Relaxed surfaces of Zr6CO2 (P-31m)

Miller indices refer to the conventional cell with roughly a = 5.7 Å, c = 5.2 Å. A slab's termination, or an adsorbate's site, needn't be the most stable one. Unless it was free, the lattice is the bulk crystal's, which may come from another functional.

A (21-31) slab (12 C, 24 O and 72 Zr atoms), relaxed in r2SCAN:
108
Lattice="11.1459 0 0 -3.7877 14.9732 0 0 0 25.5157" pbc="T T F"
O 3.953 0.715 7.726
O 1.913 8.167 7.729
Zr 3.419 2.828 7.843
Zr 1.455 10.277 7.836
Zr 2.859 6.24 7.98
Zr 1.007 13.704 7.975
Zr 0.473 4.332 8.339
Zr -1.38 11.692 8.34
Zr 2.11 0.045 8.6
C 7.355 14.853 8.57
Zr 0.147 7.494 8.685
O 7.632 10.955 8.738
O 9.461 3.711 8.839
Zr 6.724 12.924 8.881
Zr 8.667 5.703 9.022
Zr 10.21 1.648 9.19
C 2.561 4.338 9.164
Zr 8.388 8.936 9.218
C 0.671 11.803 9.179
Zr 5.729 7.079 9.481
O 4.733 12.534 9.479
Zr 3.919 14.628 9.544
O 6.68 5.067 9.569
Zr 7.411 2.876 9.768
Zr 5.549 10.259 9.755
Zr 4.744 1.045 10.009
Zr 2.809 8.516 10.01
Zr 4.587 4.335 10.238
Zr 2.692 11.833 10.207
Zr 1.873 2.574 10.534
Zr -0.022 10.021 10.583
O 2.598 0.353 10.71
Zr 1.674 5.708 10.845
O 0.742 7.838 10.788
Zr -0.236 13.194 10.813
C 4.875 8.549 10.948
C 6.794 1.096 10.963
Zr 8.194 11.375 11.134
Zr 10.086 3.962 11.21
O -0.196 1.776 11.258
O -2.08 9.233 11.331
Zr -3.269 14.556 11.35
Zr -1.289 7.099 11.533
Zr 5.296 12.759 11.717
Zr 7.229 5.311 11.806
Zr 6.954 8.512 11.995
Zr 8.843 1.115 12.058
Zr 4.313 6.772 12.319
Zr 2.415 14.282 12.319
O 5.13 4.627 12.485
O 3.221 12.114 12.46
Zr 5.981 2.488 12.626
Zr 4.05 9.959 12.554
C 7.348 12.826 12.688
C 9.262 5.32 12.827
Zr 3.271 0.685 12.89
Zr 1.415 8.187 12.962
O 0.334 13.519 13.03
O 2.243 6.032 13.056
Zr 3.05 3.864 13.197
Zr 1.151 11.374 13.197
Zr 0.409 2.058 13.458
Zr -1.489 9.634 13.521
Zr -1.765 12.835 13.71
Zr 0.169 5.387 13.799
Zr 6.753 11.047 13.983
Zr 8.734 3.59 14.165
O 7.544 8.912 14.185
O 9.448 1.397 14.258
Zr 6.525 14.184 14.306
Zr 8.416 6.771 14.381
C 2.458 2.077 14.552
C 0.589 9.597 14.567
Zr 5.701 4.952 14.702
O 4.722 10.308 14.727
Zr 3.79 12.438 14.671
O 6.654 2.819 14.806
Zr 5.487 8.124 14.933
Zr 7.379 0.599 14.981
Zr 2.773 6.313 15.309
Zr 0.877 13.811 15.278
Zr 4.509 2.128 15.507
Zr 2.655 9.63 15.506
Zr 1.841 0.297 15.748
Zr -0.085 7.887 15.761
O -1.215 13.079 15.946
Zr 1.545 3.518 15.972
O 0.732 5.612 16.037
Zr -0.265 11.066 16.035
Zr 10.188 1.525 16.326
C 4.793 6.342 16.336
Zr 8.222 9.21 16.298
C 2.903 13.808 16.352
Zr 7.943 12.443 16.494
Zr -1.26 5.222 16.635
O 7.149 14.435 16.677
O 8.978 7.191 16.778
Zr 5.317 10.652 16.831
Zr 7.142 3.128 16.916
C 9.255 3.293 16.946
Zr 6.845 6.454 17.176
Zr 4.991 13.814 17.177
Zr 4.458 4.442 17.541
Zr 2.605 11.905 17.536
Zr 5.833 0.344 17.673
Zr 4.009 7.868 17.68
O 5.299 2.458 17.79
O 3.552 9.978 17.787

A (20-23) slab (8 C, 16 O and 48 Zr atoms), relaxed in r2SCAN:
72
Lattice="5.6831 0 0 2.8416 18.0932 0 0 0 27.0877" pbc="T T F"
Zr 6.823 17.524 7.748
Zr 3.839 7.643 8.203
C 0.142 0.17 8.545
Zr 3.663 16.061 8.481
O 2.814 14.188 8.641
Zr 4.794 2.143 8.837
O 5.595 4.194 8.931
Zr 6.554 6.122 9.017
Zr 4.584 10.38 9.334
Zr 6.655 14.759 9.429
Zr 1.987 0.801 9.68
O 2.91 2.86 9.734
Zr 3.744 4.95 9.897
C 2.759 7.057 9.941
Zr 1.903 9.126 10.089
O 2.796 11.221 10.175
Zr 3.752 13.315 10.295
Zr 7.627 17.533 10.649
Zr 0.969 3.551 10.832
Zr 4.674 7.783 11.071
O 5.659 9.862 11.141
Zr 6.605 11.975 11.215
C 5.646 14.049 11.358
Zr 4.752 16.155 11.534
O 2.878 0.17 11.664
Zr 3.856 2.26 11.81
Zr 1.892 6.46 11.984
Zr 3.742 10.598 12.252
Zr 7.554 14.812 12.446
O 2.859 16.914 12.617
Zr 0.982 0.939 12.733
C 5.721 3.017 12.85
Zr 4.745 5.102 12.924
O 5.679 7.202 13.075
Zr 6.619 9.304 13.162
Zr 4.741 13.517 13.381
Zr 6.625 17.659 13.706
Zr 1.906 3.778 13.926
O 2.846 5.88 14.012
Zr 3.779 7.98 14.164
C 2.804 10.065 14.237
Zr 7.543 12.143 14.355
O 2.824 14.262 14.471
Zr 3.812 16.363 14.642
Zr 4.782 2.485 14.836
Zr 6.632 6.622 15.104
Zr 4.669 10.822 15.278
O 5.646 12.912 15.424
Zr 6.615 15.021 15.554
C 5.72 17.126 15.73
Zr 1.92 1.107 15.873
O 2.865 3.22 15.947
Zr 3.851 5.299 16.016
Zr 1.873 9.531 16.256
Zr 3.74 13.643 16.438
Zr 7.614 17.861 16.792
O 5.729 1.861 16.912
Zr 0.938 3.956 16.999
C 5.765 6.025 17.146
Zr 4.781 8.132 17.191
O 5.615 10.223 17.354
Zr 6.537 12.282 17.407
Zr 4.711 16.416 17.659
Zr 3.941 2.702 17.754
Zr 1.971 6.96 18.07
O 2.93 8.888 18.157
Zr 3.73 10.939 18.251
O 2.87 16.987 18.446
C 2.7 12.912 18.542
Zr 7.703 15.114 18.606
Zr 4.685 5.439 18.885
Zr 4.543 13.651 19.34

A (2-1-11) slab (10 C, 20 O and 60 Zr atoms), relaxed in r2SCAN:
90
Lattice="9.8435 0 0 0 11.9017 0 0 0 27.4834" pbc="T T F"
O 1.599 1.064 7.957
O 3.323 7.015 7.957
C 0.009 4.55 8.531
C 4.913 10.501 8.531
Zr 1.624 3.03 8.568
Zr 8.181 3.087 8.637
Zr 3.297 8.981 8.568
Zr 6.584 9.037 8.637
Zr 4.952 2.996 8.746
Zr 9.813 8.946 8.746
Zr 0.009 0.183 8.97
Zr 3.304 0.226 8.951
Zr 6.463 0.238 8.981
Zr 4.913 6.134 8.97
Zr 1.618 6.177 8.951
Zr 8.302 6.189 8.981
O 3.219 2.261 9.984
O 6.563 2.281 10.019
O 1.703 8.211 9.984
O 8.202 8.232 10.019
Zr 9.828 4.34 10.995
Zr 3.28 4.377 11.019
Zr 1.641 10.328 11.019
Zr 4.937 10.291 10.995
Zr 6.537 4.372 11.072
Zr 8.228 10.323 11.072
C 9.837 0.023 11.231
C 4.928 5.974 11.231
Zr 8.207 1.613 11.41
Zr 6.559 7.564 11.41
Zr 1.618 1.612 11.494
Zr 4.903 1.607 11.473
Zr 0.019 7.558 11.473
Zr 3.304 7.563 11.494
O 1.633 3.673 12.492
O 8.21 3.662 12.507
O 3.289 9.623 12.492
O 6.555 9.612 12.507
Zr 1.629 5.715 13.53
Zr 4.92 5.71 13.509
Zr 8.226 5.718 13.541
Zr 0.001 11.661 13.509
Zr 3.293 11.666 13.53
Zr 6.54 11.669 13.541
C 4.922 1.357 13.742
C 0 7.308 13.742
Zr 3.304 2.947 13.942
Zr 1.618 8.898 13.942
Zr 6.551 2.95 13.954
Zr 9.842 2.954 13.975
Zr 4.923 8.905 13.975
Zr 8.214 8.901 13.954
O 3.288 5.003 14.976
O 6.555 4.992 14.991
O 8.211 10.943 14.991
O 1.634 10.954 14.976
Zr 4.94 1.107 16.011
Zr 8.225 1.102 15.989
Zr 6.54 7.052 15.989
Zr 9.825 7.057 16.011
Zr 1.637 1.101 16.074
Zr 3.285 7.052 16.074
C 0.007 2.69 16.252
C 4.915 8.641 16.252
Zr 1.616 4.293 16.411
Zr 3.306 10.244 16.411
Zr 4.906 4.324 16.489
Zr 8.202 4.287 16.465
Zr 6.563 10.238 16.465
Zr 0.016 10.275 16.489
O 3.281 0.433 17.464
O 6.624 0.453 17.5
O 1.641 6.384 17.464
O 8.141 6.404 17.5
Zr 3.381 2.476 18.502
Zr 6.54 2.488 18.532
Zr 9.835 2.531 18.513
Zr 1.541 8.427 18.502
Zr 8.225 8.438 18.532
Zr 4.931 8.482 18.513
Zr 0.03 5.669 18.737
Zr 4.892 11.62 18.737
Zr 3.259 5.578 18.846
Zr 1.663 11.529 18.846
Zr 6.546 5.635 18.915
Zr 8.219 11.585 18.915
C 4.931 4.115 18.952
C 9.835 10.066 18.952
O 8.245 1.65 19.526
O 6.521 7.601 19.526

A (11-22) slab (12 C, 24 O and 72 Zr atoms), relaxed in r2SCAN:
108
Lattice="7.7224 0 0 0 19.6869 0 0 0 26.5435" pbc="T T F"
O 0.6 1.798 7.648
O 0.6 17.889 7.648
Zr 1.531 0 7.729
Zr 1.833 3.389 8.022
Zr 1.99 6.641 8.035
Zr 2.01 9.843 8.012
Zr 1.99 13.046 8.035
Zr 1.833 16.298 8.022
C 3.472 0 8.492
Zr 4.372 1.802 9.179
Zr 4.326 4.997 9.246
Zr 4.366 8.14 9.173
Zr 4.366 11.547 9.173
Zr 4.326 14.69 9.246
Zr 4.372 17.884 9.179
O 5.978 3.373 9.351
O 5.947 6.587 9.356
O 5.947 13.099 9.356
O 5.978 16.314 9.351
C 2.08 5.008 9.504
C 2.08 14.679 9.504
Zr 7.505 4.992 9.711
Zr 7.505 14.694 9.711
Zr 7.513 1.698 9.751
Zr 7.486 8.238 9.776
Zr 7.486 11.449 9.776
Zr 7.513 17.989 9.751
Zr 2.223 0 10.868
Zr 2.247 3.331 11.035
Zr 2.221 9.843 10.997
Zr 2.247 16.356 11.035
Zr 2.267 6.604 11.075
Zr 2.267 13.083 11.075
C 7.715 0 11.314
O 3.824 1.623 11.29
O 3.848 8.256 11.332
C 7.684 9.843 11.344
O 3.848 11.431 11.332
O 3.824 18.063 11.29
Zr 5.483 0 11.639
Zr 5.439 3.312 11.672
Zr 5.421 6.551 11.701
Zr 5.449 9.843 11.692
Zr 5.421 13.136 11.701
Zr 5.439 16.375 11.672
Zr 0.194 8.225 12.926
Zr 0.194 11.462 12.926
Zr 0.202 1.586 12.962
Zr 0.171 4.919 12.967
Zr 0.171 14.768 12.967
Zr 0.202 18.101 12.962
O 1.77 3.255 13.272
C 5.631 4.916 13.272
O 1.77 6.57 13.272
O 1.77 13.117 13.272
C 5.631 14.771 13.272
O 1.77 16.432 13.272
Zr 3.339 1.586 13.582
Zr 3.369 4.919 13.577
Zr 3.346 8.225 13.617
Zr 3.346 11.462 13.617
Zr 3.369 14.768 13.577
Zr 3.339 18.101 13.582
Zr 5.841 6.551 14.842
Zr 5.841 13.136 14.842
Zr 5.78 0 14.905
Zr 5.823 3.312 14.872
Zr 5.813 9.843 14.852
Zr 5.823 16.375 14.872
C 3.548 0 15.229
O 7.414 8.256 15.212
C 3.578 9.843 15.2
O 7.414 11.431 15.212
O 7.439 1.623 15.253
O 7.439 18.063 15.253
Zr 1.293 3.331 15.508
Zr 1.273 6.604 15.468
Zr 1.319 9.843 15.547
Zr 1.273 13.083 15.468
Zr 1.293 16.356 15.508
Zr 1.317 0 15.675
Zr 3.749 1.698 16.792
Zr 3.758 4.992 16.833
Zr 3.777 8.238 16.768
Zr 3.777 11.449 16.768
Zr 3.758 14.694 16.833
Zr 3.749 17.989 16.792
C 1.461 5.008 17.04
C 1.461 14.679 17.04
O 5.284 3.373 17.192
O 5.316 6.587 17.187
O 5.316 13.099 17.187
O 5.284 16.314 17.192
Zr 6.937 4.997 17.297
Zr 6.937 14.69 17.297
Zr 6.891 1.802 17.364
Zr 6.896 8.14 17.37
Zr 6.896 11.547 17.37
Zr 6.891 17.884 17.364
C 0.068 0 18.051
Zr 1.707 3.389 18.522
Zr 1.55 6.641 18.508
Zr 1.53 9.843 18.531
Zr 1.55 13.046 18.508
Zr 1.707 16.298 18.522
Zr 2.009 0 18.814
O 2.94 1.798 18.896
O 2.94 17.889 18.896

A (30-32) slab (8 C, 16 O and 48 Zr atoms), relaxed in r2SCAN:
72
Lattice="5.6831 0 0 0 18.5185 0 0 0 26.1158" pbc="T T F"
Zr 3.778 11.069 7.642
Zr 4.464 1.808 7.662
Zr 3.626 17.355 7.845
C 5.523 18.479 8.181
O 2.717 2.812 8.323
O 2.497 15.536 8.331
Zr 1.103 4.105 8.927
Zr 1.756 13.524 8.89
Zr 1.72 0.987 8.974
Zr 1.814 7.361 9.015
Zr 0.956 10.4 8.998
Zr 0.704 16.556 9.061
C 2.89 11.637 9.412
O 0.069 8.386 9.533
O 5.597 14.582 9.624
Zr 3.843 9.526 10.177
Zr 3.869 3.263 10.26
Zr 4.886 6.378 10.259
Zr 4.769 12.609 10.282
Zr 4.616 0.204 10.422
Zr 3.636 15.571 10.382
C 0.055 4.415 10.872
O 2.949 7.497 10.855
O 2.763 1.315 11.012
Zr 1.965 5.522 11.58
Zr 1.036 8.607 11.647
Zr 1.975 11.817 11.551
Zr 0.923 2.431 11.691
Zr 0.866 14.777 11.741
Zr 1.826 17.825 11.758
O 5.628 0.457 12.445
O 0.021 12.802 12.381
C 2.756 15.848 12.474
Zr 4.8 4.656 12.981
Zr 3.877 7.762 12.97
Zr 4.759 10.843 12.991
Zr 3.725 1.585 13.134
Zr 3.766 13.917 13.124
Zr 4.647 16.998 13.146
C 0.086 8.912 13.641
O 2.896 5.784 13.671
O 2.821 11.957 13.735
Zr 1.918 3.81 14.424
Zr 1.016 6.935 14.358
Zr 1.976 9.982 14.375
Zr 0.877 0.719 14.536
Zr 1.806 16.153 14.469
Zr 0.867 12.943 14.565
O 0.078 4.926 15.104
C 2.787 1.826 15.243
O 5.576 17.263 15.261
Zr 3.909 6.038 15.694
Zr 4.889 9.189 15.734
Zr 3.755 12.151 15.834
Zr 4.655 2.978 15.856
Zr 4.682 15.234 15.939
Zr 3.638 18.382 15.856
O 2.928 10.178 16.492
O 2.772 16.374 16.583
C 5.634 13.122 16.704
Zr 1.121 5.254 17.142
Zr 2.138 8.204 17.055
Zr 1.886 14.36 17.118
Zr 1.027 17.399 17.1
Zr 1.739 2.136 17.188
Zr 1.086 11.236 17.226
O 0.125 3.429 17.792
O 0.344 9.224 17.785
C 3.002 6.281 17.935
Zr 4.899 7.405 18.271
Zr 4.06 4.433 18.454
Zr 4.747 13.691 18.474

A (10-12) slab (5 C, 10 O and 30 Zr atoms), relaxed in r2SCAN with the first 16 atoms held:
45
Lattice="5.6831 0 0 0 11.1459 0 0 0 27.3041" pbc="T T F"
O 2.842 10.923 11.732
Zr 3.808 1.84 12.118
Zr 4.717 7.412 12.116
O 0 9.475 12.501
Zr 0.938 0.406 12.88
Zr 1.904 5.978 12.878
C 0 2.453 13.271
Zr 4.745 4.5 13.663
Zr 3.779 10.074 13.664
O 0 6.577 14.041
Zr 1.876 3.065 14.425
Zr 0.966 8.639 14.426
O 2.842 5.128 14.81
Zr 4.745 1.631 15.186
Zr 3.779 7.205 15.188
C 2.842 9.252 15.58
Zr 3.966 10.649 7.73
Zr 0.868 9.22 8.429
C 0.108 0.183 8.628
Zr 3.788 7.715 9.142
Zr 4.773 2.104 9.179
O 5.572 4.159 9.526
Zr 1.963 0.668 9.824
Zr 0.92 6.048 9.833
O 2.881 2.71 10.162
Zr 3.754 4.745 10.604
Zr 4.737 10.331 10.617
C 2.811 6.784 10.919
Zr 0.942 3.246 11.336
Zr 1.883 8.839 11.328
Zr 1.899 0.16 15.999
Zr 0.942 5.729 15.982
O 2.829 2.234 16.366
Zr 3.807 4.28 16.7
Zr 4.758 9.892 16.688
O 0.017 0.77 17.128
Zr 0.894 2.815 17.485
Zr 1.807 8.411 17.509
C 0.013 4.845 17.914
Zr 3.9 1.474 18.091
Zr 4.69 6.971 18.296
O 5.6 8.829 18.303
Zr 1.881 5.592 18.945
O 2.827 7.441 19.063
Zr 4.611 4.012 19.551

A (2-1-13) slab (7 C, 14 O and 42 Zr atoms), relaxed in r2SCAN:
63
Lattice="9.8435 0 0 4.9217 10.0004 0 0 0 25.3997" pbc="T T F"
Zr 9.843 0.85 7.804
Zr 6.454 0.986 7.765
Zr 3.35 1.167 7.827
O 11.445 8.908 7.843
C 4.931 2.683 8.147
Zr 6.552 4.049 8.889
Zr 3.29 4.058 8.907
Zr 9.865 3.694 8.964
Zr 6.495 8.364 9.041
Zr 13.06 8.41 9.024
O 3.271 6.246 9.098
O 6.516 6.219 9.065
Zr 9.834 8.628 9.163
C 4.917 9.92 9.732
Zr 1.653 1.429 10.329
Zr 8.218 1.435 10.331
Zr 4.938 1.556 10.379
O 8.207 3.783 10.437
O 11.498 3.773 10.464
Zr 8.23 6.1 10.55
Zr 4.908 6.007 10.622
Zr 11.442 6.093 10.604
C 9.823 7.565 11.205
Zr 4.926 9.058 11.794
Zr 8.214 9.076 11.825
Zr 11.471 9.072 11.833
O 3.293 1.397 11.962
O 6.562 1.386 11.959
Zr 9.84 3.642 12.073
Zr 3.27 3.701 12.09
Zr 6.584 3.699 12.062
C 4.922 5.156 12.7
Zr 3.26 6.613 13.338
Zr 6.574 6.61 13.31
Zr 9.847 6.67 13.327
O 6.551 8.915 13.438
O 13.125 8.926 13.44
Zr 1.629 1.236 13.575
Zr 8.216 1.24 13.567
Zr 4.918 1.254 13.605
C 9.864 2.747 14.195
Zr 8.245 4.219 14.796
Zr 11.457 4.212 14.85
Zr 4.936 4.305 14.777
O 8.189 6.539 14.936
O 11.48 6.528 14.962
Zr 4.905 8.756 15.02
Zr 8.191 8.883 15.07
Zr 11.469 8.876 15.069
C 4.927 0.392 15.668
Zr 9.853 1.684 16.237
O 3.327 4.093 16.334
O 6.572 4.065 16.301
Zr 3.348 1.948 16.359
Zr 6.627 1.902 16.375
Zr 9.822 6.618 16.436
Zr 3.292 6.262 16.511
Zr 6.554 6.253 16.493
C 4.912 7.628 17.253
O 8.242 1.403 17.557
Zr 6.494 9.145 17.573
Zr 13.233 9.325 17.635
Zr 9.844 9.462 17.595

A (21-31) slab (6 C, 12 O and 36 Zr atoms), relaxed in r2SCAN with the first 22 atoms held:
54
Lattice="7.7224 0 0 2.7335 10.8056 0 0 0 25.3577" pbc="T T F"
O 8.044 2.678 10.713
Zr 2.608 2.976 10.847
C 8.365 6.851 11.005
Zr 6.399 10.726 11.163
O 5.952 0.218 11.297
Zr 0.517 0.501 11.46
Zr 4.329 8.29 11.742
Zr 8.861 8.837 12.021
Zr 2.217 5.821 12.303
O 4.503 6.104 12.466
Zr 6.79 6.402 12.6
C 4.825 10.277 12.758
Zr 7.848 3.346 12.916
O 2.412 3.644 13.05
Zr 4.699 3.927 13.213
Zr 5.778 0.91 13.494
Zr 2.587 1.457 13.774
Zr 6.399 9.246 14.055
O 8.686 9.529 14.218
Zr 3.25 9.827 14.352
C 6.274 2.897 14.51
Zr 4.308 6.771 14.668
O 8.005 4.012 7.728
Zr 5.83 4.016 7.846
Zr 2.406 4.361 7.986
Zr 3.705 1.555 8.35
C 0.114 0 8.377
Zr 8.186 2.069 8.604
O 6.578 10.104 8.739
Zr 4.491 9.696 8.927
C 4.161 3.548 9.179
Zr 8.713 10.309 9.184
Zr 2.243 7.329 9.529
O 4.46 7.653 9.513
Zr 6.812 7.858 9.787
Zr 7.879 4.86 10.01
Zr 4.65 5.504 10.237
Zr 5.716 2.44 10.551
O 6.602 7.108 14.776
Zr 8.913 7.349 14.963
Zr 2.265 4.245 15.293
Zr 6.753 4.917 15.499
Zr 7.823 1.84 15.741
O 2.464 2.035 15.992
Zr 4.671 2.431 16.029
C 2.749 6.227 16.33
Zr 8.583 10.255 16.318
Zr 5.26 10.769 16.548
O 3.083 10.5 16.684
Zr 6.406 7.787 16.872
Zr 3.205 8.258 17.185
Zr 4.519 5.464 17.52
Zr 8.806 5.826 17.669
O 6.633 5.894 17.771
